Relaxed surfaces of KVO3 (Pbcm)

Miller indices refer to the conventional cell with roughly a = 5.2 Å, b = 10.8 Å, c = 5.7 Å. A slab's termination, or an adsorbate's site, needn't be the most stable one. Unless it was free, the lattice is the bulk crystal's, which may come from another functional.

A (120) slab (12 K, 36 O and 12 V atoms), relaxed in r2SCAN:
60
Lattice="5.6534 0 0 0 14.8923 0 0 0 27.2005" pbc="T T F"
O 1.413 7.605 7.822
O 1.413 12.789 7.939
K 1.413 10.157 8.621
O 1.413 5.065 8.769
V 1.413 6.668 9.138
V 1.413 13.718 9.265
O 0.005 14.843 9.335
O 2.821 14.843 9.335
O 4.24 9.477 9.431
K 1.413 2.457 9.515
O 2.842 7.072 10.191
O 5.639 7.072 10.191
V 4.24 0.43 10.295
V 4.24 8.176 10.447
O 4.24 2.076 10.451
K 4.24 4.736 10.54
O 1.413 12.711 10.572
K 4.24 11.677 10.887
O 1.413 9.811 11.442
O 1.413 4.236 11.672
O 4.24 14.538 11.75
O 4.24 8.693 12.004
O 1.413 1.627 12.26
K 1.413 6.942 12.575
V 1.413 3.14 12.894
V 1.413 10.432 12.947
K 1.413 13.947 13.007
O 4.24 5.673 13.141
O 0.005 11.534 13.228
O 2.822 11.534 13.228
O 2.832 3.359 13.972
O 5.648 3.359 13.972
O 1.413 9.219 14.059
K 4.24 0.945 14.194
V 4.24 4.46 14.253
V 4.24 11.752 14.306
K 4.24 7.951 14.625
O 4.24 13.265 14.94
O 1.413 6.199 15.197
O 1.413 0.355 15.45
O 4.24 10.657 15.529
O 4.24 5.081 15.759
K 1.413 3.216 16.314
O 4.24 2.182 16.628
K 1.413 10.157 16.66
O 1.413 12.816 16.75
V 1.413 6.716 16.754
V 1.413 14.462 16.906
O 0.015 7.82 17.01
O 2.812 7.82 17.01
K 4.24 12.436 17.686
O 1.413 5.416 17.769
O 2.832 0.05 17.866
O 5.648 0.05 17.866
V 4.24 1.174 17.935
V 4.24 8.224 18.063
O 4.24 9.828 18.431
K 4.24 4.735 18.58
O 4.24 2.103 19.262
O 4.24 7.287 19.379

A (010) slab (4 K, 12 O and 4 V atoms), relaxed in r2SCAN:
20
Lattice="5.1884 0 0 0 5.6534 0 0 0 25.7865" pbc="T T F"
O 3.029 1.413 7.79
K 4.932 4.24 8.683
O 0.79 1.413 9.261
V 2.436 1.413 9.293
O 3.062 2.855 10.2
O 3.062 5.625 10.2
V 2.482 4.24 11.185
O 0.834 4.24 11.28
K 4.845 1.413 11.799
O 3.151 4.24 12.678
O 2.038 1.413 13.108
K 0.344 4.24 13.987
O 4.354 1.413 14.506
V 2.706 1.413 14.602
O 2.127 0.028 15.587
O 2.127 2.798 15.587
V 2.753 4.24 16.493
O 4.399 4.24 16.525
K 0.257 1.413 17.103
O 2.159 4.24 17.997

A (130) slab (16 K, 48 O and 16 V atoms), relaxed in r2SCAN with the first 44 atoms held:
80
Lattice="5.6534 0 0 0 18.878 0 0 0 30.4893" pbc="T T F"
O 4.24 18.658 11.997
V 4.24 8.572 12.293
V 1.413 14.584 12.325
O 1.413 4.498 12.621
O 1.413 1.812 12.809
O 0 15.601 12.786
O 2.827 15.601 12.786
K 1.413 17.985 13.041
O 1.413 13.16 13.154
K 4.24 11.943 13.407
V 1.413 3.211 13.652
O 1.413 10.024 13.652
O 4.24 8.854 13.902
V 4.24 15.667 13.902
K 1.413 6.935 14.147
O 4.24 5.718 14.4
K 4.24 0.893 14.512
O 4.24 17.066 14.744
O 0 3.277 14.767
O 2.827 3.277 14.767
O 4.24 14.38 14.933
V 4.24 4.294 15.229
V 1.413 10.306 15.26
O 1.413 0.22 15.557
O 0 11.324 15.722
O 2.827 11.324 15.722
O 1.413 16.412 15.745
K 1.413 13.707 15.977
O 1.413 8.882 16.09
K 4.24 7.665 16.342
O 1.413 5.746 16.587
V 1.413 17.811 16.587
O 4.24 4.576 16.838
V 4.24 11.389 16.838
K 1.413 2.657 17.083
O 4.24 1.44 17.335
K 4.24 15.493 17.448
O 4.24 12.788 17.68
O 0 17.877 17.703
O 2.827 17.877 17.703
O 4.24 10.102 17.868
V 4.24 0.016 18.165
V 1.413 6.028 18.196
O 1.413 14.82 18.492
O 1.413 18.09 7.907
V 1.413 18.598 9.423
O 1.413 8.633 9.684
O 2.832 0.802 9.778
O 5.648 0.802 9.778
O 1.413 5.929 9.982
K 1.413 3.158 10.243
K 4.24 16.324 10.393
O 1.413 17.294 10.441
V 1.413 7.395 10.726
O 1.413 14.195 10.747
V 4.24 0.978 10.837
K 1.413 10.959 11.004
O 4.24 2.513 11.463
O 4.24 10.037 11.521
K 4.24 5.182 11.675
O 2.839 7.536 11.848
O 5.641 7.536 11.848
O 0.012 7.064 18.642
O 2.814 7.064 18.642
K 1.413 9.418 18.814
O 1.413 4.563 18.968
O 1.413 12.087 19.026
K 4.24 3.641 19.485
O 4.24 0.405 19.742
V 1.413 13.622 19.652
V 4.24 7.205 19.763
O 4.24 16.184 20.048
K 1.413 17.154 20.096
K 4.24 11.442 20.246
O 4.24 8.671 20.508
O 0.005 13.798 20.711
O 2.822 13.798 20.711
O 4.24 5.967 20.805
V 4.24 14.88 21.066
O 4.24 15.388 22.583
